Relaxed surfaces of CeY2Zr2K2O10 (I4/mmm)

Miller indices refer to the conventional cell with roughly a = 3.9 Å, c = 32.8 Å. A slab's termination, or an adsorbate's site, needn't be the most stable one. Unless it was free, the lattice is the bulk crystal's, which may come from another functional.

A (001) slab (1 Ce, 2 K, 10 O, 2 Y and 2 Zr atoms), relaxed in r2SCAN:
17
Lattice="3.915 0 0 0 3.915 0 0 0 29.8012" pbc="T T F"
K 0 0 7.798
O 1.958 1.958 8.189
Zr 1.958 1.958 10.106
O 1.958 0 10.756
O 0 1.958 10.756
Y 0 0 12.415
O 1.958 0 13.547
O 0 1.958 13.547
Ce 1.958 1.958 14.901
O 1.958 0 16.254
O 0 1.958 16.254
Y 0 0 17.386
O 1.958 0 19.045
O 0 1.958 19.045
Zr 1.958 1.958 19.695
O 1.958 1.958 21.613
K 0 0 22.003

A (103) slab (3 Ce, 6 K, 30 O, 6 Y and 6 Zr atoms), relaxed in r2SCAN:
51
Lattice="3.915 0 0 -1.9575 17.5447 0 0 0 27.5619" pbc="T T F"
O 1.958 3.777 7.638
Zr 0 4.35 8.085
O 0 6.117 8.698
O 0 0.684 8.885
K 0 8.747 9.249
Y 1.958 1.635 9.364
O 0 15.123 9.71
O 0 3.339 9.759
Ce 1.958 16.286 10.265
O 1.958 11.9 10.481
K 1.958 6.001 10.612
O 1.958 0.028 10.763
Y 0 13.31 11.02
O 1.958 8.695 11.078
O 1.958 2.658 11.543
O 1.958 14.444 11.52
Zr 0 3.244 11.896
Zr 1.958 10.491 11.86
O 0 11.012 12.284
O 0 5.054 12.488
O 1.958 16.945 12.537
Y 1.958 0.424 12.994
K 0 7.684 13.053
O 0 13.663 13.24
O 0 2.07 13.535
Ce 1.958 14.924 13.781
O 1.958 10.233 14.027
O 0 16.185 14.322
K 1.958 4.619 14.509
Y 0 11.879 14.567
O 1.958 12.903 15.025
O 1.958 7.249 15.074
O 1.958 1.291 15.278
Zr 0 1.812 15.702
Zr 1.958 9.059 15.665
O 0 9.645 16.019
O 1.958 15.403 16.042
O 0 3.608 16.484
Y 0 16.537 16.541
O 0 12.275 16.799
K 0 6.302 16.95
O 0 0.403 17.081
Ce 1.958 13.561 17.297
O 1.958 8.964 17.803
O 0 14.725 17.852
Y 0 10.668 18.198
K 1.958 3.556 18.313
O 1.958 11.619 18.677
O 1.958 6.186 18.864
Zr 1.958 7.953 19.477
O 0 8.526 19.924

A (101) slab (3 Ce, 6 K, 30 O, 6 Y and 6 Zr atoms), relaxed in r2SCAN:
51
Lattice="3.915 0 0 -1.9575 16.6482 0 0 0 26.9252" pbc="T T F"
O 0 1.433 7.979
O 0 4.173 8.24
Y 1.958 2.645 8.256
K 1.958 7.211 8.42
O 0 12.1 8.448
Zr 1.958 11.63 8.872
O 1.958 9.758 8.988
O 0 15.396 9.44
Ce 0 0 9.675
O 1.958 1.371 9.927
O 1.958 4.054 10.202
Zr 0 4.718 10.151
O 0 6.646 10.253
K 0 9.257 10.675
O 1.958 12.245 10.787
Y 0 13.991 11.141
O 1.958 15.037 11.358
O 0 1.111 11.776
Y 1.958 2.271 11.963
O 0 3.898 12.147
K 1.958 6.793 12.331
O 1.958 9.508 12.677
Zr 1.958 11.413 12.773
O 0 12.081 12.781
O 0 14.852 13.217
Ce 1.958 16.188 13.463
O 1.958 0.876 13.708
O 1.958 3.646 14.144
Zr 0 4.314 14.152
O 0 6.22 14.248
K 0 8.935 14.594
O 1.958 11.829 14.778
Y 0 13.456 14.962
O 1.958 14.617 15.149
O 0 0.691 15.568
Y 1.958 1.737 15.784
O 0 3.482 16.138
K 1.958 6.47 16.25
O 1.958 9.082 16.672
O 0 11.673 16.723
Zr 1.958 11.009 16.775
O 0 14.357 16.999
Ce 1.958 15.728 17.251
O 1.958 0.332 17.485
O 0 5.969 17.938
Zr 0 4.098 18.053
O 1.958 3.628 18.477
K 0 8.517 18.506
O 1.958 11.554 18.685
Y 0 13.083 18.669
O 1.958 14.294 18.946

A (305) slab (8 Ce, 16 K, 80 O, 16 Y and 16 Zr atoms), relaxed in r2SCAN with the first 64 atoms held:
136
Lattice="3.915 0 0 -1.9575 50.5545 0 0 0 27.8589" pbc="T T F"
O 0 0.949 11.631
Zr 1.958 21.305 11.657
O 1.958 31.869 11.747
O 1.958 12.153 11.847
Y 1.958 2.06 11.85
O 1.958 23.189 12.029
Ce 0 33.198 12.009
O 1.958 43.206 11.989
O 0 3.688 12.171
Y 0 13.781 12.168
O 1.958 34.526 12.271
O 1.958 14.891 12.387
Zr 1.958 45.09 12.361
O 0 45.73 12.487
K 1.958 25.843 12.553
K 1.958 6.597 12.745
O 1.958 37.264 12.811
O 1.958 17.548 12.911
Zr 0 37.904 12.938
O 0 48.468 13.027
Y 0 18.659 13.13
O 0 28.752 13.127
O 1.958 9.251 13.269
O 0 39.788 13.309
Ce 1.958 49.797 13.289
Y 1.958 30.38 13.448
O 1.958 20.287 13.452
O 1.958 0.57 13.551
Zr 1.958 11.135 13.641
O 0 31.49 13.667
O 0 11.774 13.767
K 0 42.441 13.833
K 0 23.196 14.026
O 1.958 3.309 14.092
Zr 0 3.948 14.218
O 0 34.147 14.192
O 0 14.512 14.307
Y 1.958 35.258 14.411
O 1.958 45.351 14.407
O 0 25.85 14.549
O 0 5.832 14.59
Ce 1.958 15.841 14.57
O 0 36.885 14.732
Y 0 46.979 14.729
O 0 17.169 14.832
Zr 0 27.734 14.921
O 1.958 48.089 14.948
O 1.958 28.373 15.047
K 0 8.486 15.113
K 1.958 39.795 15.306
O 0 19.908 15.372
O 0 0.191 15.472
Zr 1.958 20.547 15.498
O 1.958 31.111 15.588
Y 1.958 1.302 15.691
O 1.958 11.395 15.688
Ce 0 32.44 15.85
O 1.958 42.448 15.83
O 1.958 22.431 15.87
O 0 2.93 16.012
Y 0 13.023 16.009
O 1.958 33.768 16.112
O 1.958 14.133 16.228
Zr 1.958 44.332 16.202
O 0 1.431 7.889
Y 1.958 2.625 8.234
O 0 4.17 8.323
O 1.958 37.608 8.766
K 1.958 7.344 8.854
Zr 0 38.311 9.072
O 1.958 18.258 9.201
O 0 49.161 9.242
O 0 40.098 9.443
Ce 1.958 50.434 9.516
O 0 12.269 9.587
Y 0 19.392 9.55
O 1.958 9.866 9.723
O 1.958 21.061 9.662
O 1.958 1.227 9.801
K 0 44.248 9.819
Zr 1.958 11.727 9.869
K 0 23.652 10.114
O 1.958 3.93 10.248
Zr 0 4.623 10.255
O 0 34.784 10.357
O 0 6.554 10.526
O 0 15.316 10.524
O 1.958 45.996 10.523
Y 1.958 35.904 10.652
Ce 1.958 16.581 10.793
O 0 26.538 10.932
O 1.958 28.95 10.92
O 0 37.479 10.877
Y 0 47.704 10.925
O 0 17.916 11.068
Zr 0 28.375 11.116
K 1.958 40.764 11.227
O 1.958 48.809 11.181
K 0 9.1 11.313
O 0 20.614 11.561
O 0 45.024 16.298
K 1.958 5.983 16.546
K 1.958 24.873 16.632
O 1.958 16.828 16.678
Zr 0 37.263 16.743
O 0 47.722 16.791
Y 0 17.933 16.934
O 1.958 36.688 16.939
O 0 39.1 16.927
O 0 28.158 16.982
Ce 1.958 49.056 17.066
Y 1.958 29.734 17.207
O 1.958 8.529 17.333
O 1.958 19.641 17.336
O 0 50.321 17.335
O 0 30.853 17.502
Zr 1.958 10.46 17.604
O 0 11.153 17.611
K 0 41.985 17.745
Zr 0 3.356 17.99
K 0 21.389 18.039
O 0 5.217 18.136
O 0 13.856 18.058
O 1.958 44.576 18.197
O 1.958 2.814 18.272
Ce 1.958 15.204 18.343
Y 0 46.245 18.309
O 0 25.54 18.416
O 0 16.476 18.617
O 1.958 47.379 18.658
Zr 0 27.327 18.787
K 0 7.739 19.005
O 1.958 28.029 19.093
O 1.958 10.913 19.536
Y 0 12.458 19.625
O 1.958 13.652 19.97

A (105) slab (4 Ce, 8 K, 40 O, 8 Y and 8 Zr atoms), relaxed in r2SCAN:
68
Lattice="3.915 0 0 -1.9575 19.2127 0 0 0 28.5488" pbc="T T F"
O 0 16.557 7.545
K 1.958 1.475 7.639
Zr 1.958 17.112 8.015
O 1.958 13.638 8.391
O 1.958 18.973 8.382
O 0 10.226 8.706
O 1.958 6.986 8.969
Y 0 14.326 9.006
O 1.958 3.528 9.089
Ce 1.958 11.24 9.449
Y 0 8.152 9.665
O 1.958 16.28 9.759
Zr 1.958 5.258 9.956
O 0 12.48 10.104
O 1.958 9.281 10.384
K 0 2.449 10.503
O 0 5.703 10.5
K 0 18.325 10.96
O 0 14.999 11.27
O 1.958 11.544 11.762
Zr 1.958 15.48 11.761
O 0 8.141 11.918
O 1.958 4.667 12.077
O 1.958 1.463 12.315
Y 0 12.426 12.365
Ce 1.958 9.281 12.678
O 1.958 17.121 12.701
Y 0 6.114 12.873
O 1.958 14.017 13.156
Zr 1.958 3.09 13.342
O 0 10.459 13.384
O 1.958 7.093 13.529
O 0 3.567 13.786
K 0 0.209 13.929
K 0 16.277 14.62
O 0 12.919 14.762
O 1.958 9.393 15.02
O 0 6.027 15.165
Zr 1.958 13.396 15.207
O 1.958 2.469 15.393
Y 0 10.372 15.676
O 0 18.577 15.847
Ce 1.958 7.206 15.87
Y 0 4.06 16.184
O 1.958 15.024 16.234
O 1.958 11.819 16.472
O 0 8.345 16.631
Zr 1.958 1.007 16.788
O 1.958 4.943 16.787
O 0 1.488 17.279
K 1.958 17.374 17.589
O 0 10.783 18.049
K 0 14.037 18.046
O 1.958 7.206 18.165
O 0 4.006 18.445
Zr 1.958 11.229 18.593
O 1.958 0.206 18.79
Y 0 8.335 18.884
Ce 1.958 5.246 19.1
Y 0 2.161 19.543
O 1.958 12.958 19.46
O 1.958 9.5 19.579
O 0 6.26 19.843
O 1.958 2.849 20.157
O 0 16.726 20.167
Zr 0 18.587 20.534
K 1.958 15.011 20.91
O 1.958 19.142 21.004
